Relaxed structures from a DFT study of gaseous AlCl2(NHMe); name: dichloro(methylamido)aluminium

They can include metastable forms and fragments. An ion may have rearranged or come apart. Learned potentials proposed many of the starting structures.

The neutral form of AlCl2(NHMe) (1 Al, 1 C, 2 Cl, 4 H and 1 N atoms, singlet), relaxed in ωB97X-D3(BJ):
9
pbc="F F F"
Al -0.395 0.045 1.501
Cl 0.072 1.094 3.237
Cl -1.825 -1.466 1.565
C 0.208 -0.188 -1.308
N 0.405 0.434 -0.004
H 1.129 -0.646 -1.683
H -0.544 -0.976 -1.23
H -0.144 0.533 -2.053
H 1.095 1.17 -0.025

The cation of AlCl2(NHMe) (1 Al, 1 C, 2 Cl, 4 H and 1 N atoms, charge +1, doublet), relaxed in ωB97X-D3(BJ):
9
pbc="F F F"
Al -0.341 0.37 1.647
Cl -0.915 -1.519 2.125
Cl -0.161 2.17 2.566
C 0.172 -0.543 -1.177
N 0.18 0.493 -0.202
H 1.187 -0.649 -1.595
H -0.182 -1.484 -0.762
H -0.447 -0.226 -2.033
H 0.507 1.39 -0.569

The anion of AlCl2(NHMe) (1 Al, 1 C, 2 Cl, 4 H and 1 N atoms, charge -1, doublet), relaxed in ωB97X-D3(BJ):
9
pbc="F F F"
Al -0.385 0.287 1.59
Cl -2.235 1.366 1.028
Cl 0.932 1.587 2.802
C 0.022 -0.655 -1.142
N 0.545 -0.036 0.054
H 0.194 -1.744 -1.2
H -1.061 -0.502 -1.184
H 0.438 -0.213 -2.06
H 1.551 -0.09 0.111
